Relaxed crystal structures

Ag4Hf3S8 (P213), relaxed in r2SCAN:
{"group": "P2_13", "cell": {"a": 10.936}, "sites": [["Hf", "12b", 0.123, 0.6052, 0.6395], ["S", "4a", 0.3742, 0.3742, 0.3742], ["S", "4a", 0.8727, 0.8727, 0.8727], ["S", "12b", 0.0882, 0.8487, 0.108], ["S", "12b", 0.3962, 0.162, 0.1407], ["Ag", "4a", 0.5101, 0.5101, 0.5101], ["Ag", "12b", 0.1866, 0.2193, 1.0103]]}

LaBiHf2O7 (Cc), relaxed in r2SCAN:
{"group": "Cc", "cell": {"a": 13.185, "b": 7.648, "c": 15.35, "beta": 124.8}, "sites": [["Hf", "4a", 0, 0.001, 0], ["Hf", "4a", 0.0034, 0.0006, 0.2491], ["Hf", "4a", 0.2467, 0.745, 0.2395], ["Hf", "4a", 0.2573, 0.25, 0.2586], ["La", "4a", 0.5117, 0.0107, 0.248], ["Bi", "4a", 0.476, 0.0475, 0.9717], ["Bi", "4a", 0.2331, 0.2288, 0.0173], ["La", "4a", 0.2609, 0.7386, 0.0042], ["O", "4a", 0.3603, 0.0118, 0.063], ["O", "4a", 0.6096, 0.0127, 0.9325], ["O", "4a", 0.1299, 0.2047, 0.2939], ["O", "4a", 0.1197, 0.7984, 0.2731], ["O", "4a", 0.144, 0.1734, 0.0977], ["O", "4a", 0.1236, 0.7878, 0.0782], ["O", "4a", 0.3347, -0.0048, 0.2958], ["O", "4a", 0.9299, 0.0093, 0.0879], ["O", "4a", 0.8759, 0.2053, 0.204], ["O", "4a", 0.8767, 0.7981, 0.2115], ["O", "4a", 0.8858, 0.1995, 0.404], ["O", "4a", 0.8803, 0.796, 0.4178], ["O", "4a", 0.6836, -0.0038, 0.2219], ["O", "4a", 0.083, -0.0219, 0.4146]]}

NdBiHf2O7 (Cc), relaxed in r2SCAN:
{"group": "Cc", "cell": {"a": 13.119, "b": 7.618, "c": 15.285, "beta": 124.79}, "sites": [["Hf", "4a", 0, 0.0011, 0], ["Hf", "4a", 0.0038, -0.0004, 0.2504], ["Hf", "4a", 0.2469, 0.745, 0.239], ["Hf", "4a", 0.2572, 0.2483, 0.2598], ["Nd", "4a", 0.516, 0.0102, 0.2489], ["Bi", "4a", 0.4781, 0.0474, 0.9722], ["Bi", "4a", 0.2367, 0.2279, 0.0204], ["Nd", "4a", 0.2654, 0.734, 0.0073], ["O", "4a", 0.3606, 0.0074, 0.066], ["O", "4a", 0.6104, 0.0155, 0.9315], ["O", "4a", 0.1291, 0.2063, 0.2953], ["O", "4a", 0.1177, 0.7949, 0.2713], ["O", "4a", 0.1434, 0.1737, 0.0987], ["O", "4a", 0.1244, 0.7873, 0.0768], ["O", "4a", 0.335, -0.0058, 0.2958], ["O", "4a", 0.9271, 0.0076, 0.087], ["O", "4a", 0.875, 0.2037, 0.2025], ["O", "4a", 0.8773, 0.7948, 0.2125], ["O", "4a", 0.885, 0.1991, 0.4037], ["O", "4a", 0.8792, 0.7939, 0.42], ["O", "4a", 0.6818, -0.0048, 0.2213], ["O", "4a", 0.0819, -0.025, 0.4144]]}

LaBiHf2O7 (P43), relaxed in r2SCAN:
{"group": "P4_3", "cell": {"a": 7.623, "c": 10.85}, "sites": [["Bi", "4a", 0.7647, 0.9678, 0.141], ["La", "4a", 0.7595, 0.4809, 0.1122], ["Hf", "4a", 0.2562, 0.0046, 0.1089], ["Hf", "4a", 0.2574, 0.4949, 0.1155], ["O", "4a", 0.7626, 0.7455, 0.0012], ["O", "4a", 0.7474, 0.753, 0.2791], ["O", "4a", 0.7374, 0.7534, 0.6854], ["O", "4a", 0.9467, 0.9646, 0.4733], ["O", "4a", 0.5564, 0.9527, 0.4778], ["O", "4a", 0.9411, 0.5572, 0.4858], ["O", "4a", 0.5378, 0.5402, 0.4883]]}

LaBiHf2O7 (P3121), relaxed in r2SCAN:
{"group": "P3_121", "cell": {"a": 7.624, "c": 18.898}, "sites": [["La", "3a", 0.1754, 0, "1/3"], ["La", "3b", 0.6525, 0, "5/6"], ["Bi", "6c", 0.1039, 0.4495, 0.3439], ["Hf", "3a", 0.6591, 0, "1/3"], ["Hf", "3b", 0.1685, 0, "5/6"], ["Hf", "6c", 0.1697, 0.4984, 0.828], ["O", "6c", 0.031, 0.6974, 0.0425], ["O", "6c", 0.0587, 0.2123, 0.0554], ["O", "6c", 0.0602, 0.1927, 0.8028], ["O", "6c", 0.1231, 0.5206, 0.7231], ["O", "6c", 0.1303, 0.5281, 0.4723], ["O", "6c", 0.1849, 0.4378, 0.9367], ["O", "6c", 0.2021, 0.4724, 0.1849]]}

YBiHf2O7 (Cc), relaxed in r2SCAN:
{"group": "Cc", "cell": {"a": 13.029, "b": 7.586, "c": 15.182, "beta": 124.89}, "sites": [["Hf", "4a", 0, 0.0029, 0], ["Hf", "4a", 0.0049, -0.006, 0.2524], ["Hf", "4a", 0.2478, 0.7444, 0.2399], ["Hf", "4a", 0.2573, 0.2448, 0.2623], ["Y", "4a", 0.5273, 0.0076, 0.2523], ["Bi", "4a", 0.4859, 0.0481, 0.9736], ["Bi", "4a", 0.2474, 0.2218, 0.0287], ["Y", "4a", 0.2761, 0.7249, 0.0181], ["O", "4a", 0.3667, -0.0082, 0.0772], ["O", "4a", 0.6164, 0.0265, 0.9288], ["O", "4a", 0.1231, 0.2058, 0.2902], ["O", "4a", 0.1145, 0.784, 0.2697], ["O", "4a", 0.1434, 0.1745, 0.0996], ["O", "4a", 0.127, 0.7879, 0.0759], ["O", "4a", 0.3367, -0.0082, 0.2971], ["O", "4a", 0.9235, 0.0015, 0.0857], ["O", "4a", 0.8697, 0.1886, 0.1994], ["O", "4a", 0.8775, 0.7869, 0.2129], ["O", "4a", 0.8861, 0.2008, 0.4052], ["O", "4a", 0.8758, 0.7912, 0.4244], ["O", "4a", 0.6812, -0.007, 0.2226], ["O", "4a", 0.0798, -0.0307, 0.4138]]}

PrBiHf2O7 (Cc), relaxed in r2SCAN:
{"group": "Cc", "cell": {"a": 13.153, "b": 7.633, "c": 15.321, "beta": 124.78}, "sites": [["Hf", "4a", 0, 0.0009, 0], ["Hf", "4a", 0.0036, 0, 0.25], ["Hf", "4a", 0.2467, 0.745, 0.239], ["Hf", "4a", 0.2572, 0.2489, 0.2592], ["Pr", "4a", 0.5144, 0.0106, 0.2483], ["Bi", "4a", 0.4766, 0.0478, 0.9717], ["Bi", "4a", 0.2344, 0.2281, 0.0188], ["Pr", "4a", 0.2638, 0.7349, 0.006], ["O", "4a", 0.3594, 0.0102, 0.0642], ["O", "4a", 0.6091, 0.0139, 0.9321], ["O", "4a", 0.1294, 0.2059, 0.2949], ["O", "4a", 0.1187, 0.7967, 0.272], ["O", "4a", 0.1435, 0.1734, 0.0984], ["O", "4a", 0.1238, 0.7875, 0.0773], ["O", "4a", 0.3344, -0.0054, 0.2956], ["O", "4a", 0.9284, 0.0082, 0.0875], ["O", "4a", 0.8754, 0.2045, 0.2032], ["O", "4a", 0.8772, 0.7963, 0.2125], ["O", "4a", 0.8852, 0.1987, 0.4034], ["O", "4a", 0.8795, 0.7951, 0.419], ["O", "4a", 0.6825, -0.0044, 0.2213], ["O", "4a", 0.0822, -0.024, 0.4144]]}

PrBiHf2O7 (Ima2), relaxed in r2SCAN:
{"group": "Ima2", "cell": {"a": 7.681, "b": 10.814, "c": 7.565}, "sites": [["Pr", "4a", 0, 0, 0], ["Bi", "4b", 0.25, 0.2172, 0.296], ["Hf", "4a", 0, 0, 0.5214], ["Hf", "4b", 0.25, 0.7496, 0.2685], ["O", "4b", 0.25, 0.0694, 0.4946], ["O", "4b", 0.25, 0.1212, 0.045], ["O", "4b", 0.25, 0.6683, 0.5202], ["O", "8c", 0.0373, 0.6309, 0.8157], ["O", "8c", 0.0581, 0.6182, 0.2222]]}

PrBiHf2O7 (P21), relaxed in r2SCAN:
{"group": "P2_1", "cell": {"a": 8.03, "b": 5.738, "c": 13.677, "beta": 98.48}, "sites": [["Pr", "2a", 0.2823, 0.25, 0.1211], ["Pr", "2a", 0.7721, 0.2651, 0.0972], ["Bi", "2a", 0.3636, 0.6857, 0.4064], ["Bi", "2a", 0.8617, 0.7518, 0.439], ["Hf", "2a", 0.0293, 0.7569, 0.1124], ["Hf", "2a", 0.5267, 0.7561, 0.1146], ["Hf", "2a", 0.0733, 0.2402, 0.3156], ["Hf", "2a", 0.5865, 0.2402, 0.3213], ["O", "2a", 0.7754, 0.8403, 0.1037], ["O", "2a", 0.2707, 0.6642, 0.0822], ["O", "2a", 0.0566, 0.0356, 0.0143], ["O", "2a", 0.4526, 0.0361, 0.0156], ["O", "2a", 0.1185, 0.9828, 0.2181], ["O", "2a", 0.492, 0.9801, 0.2215], ["O", "2a", 0.0236, 0.4466, 0.1833], ["O", "2a", 0.5652, 0.4405, 0.1819], ["O", "2a", 0.085, 0.5093, 0.4182], ["O", "2a", 0.6199, 0.543, 0.3983], ["O", "2a", 0.1221, 0.0304, 0.4353], ["O", "2a", 0.6005, 0.0399, 0.4471], ["O", "2a", 0.3278, 0.3496, 0.3104], ["O", "2a", 0.8215, 0.1918, 0.2904]]}
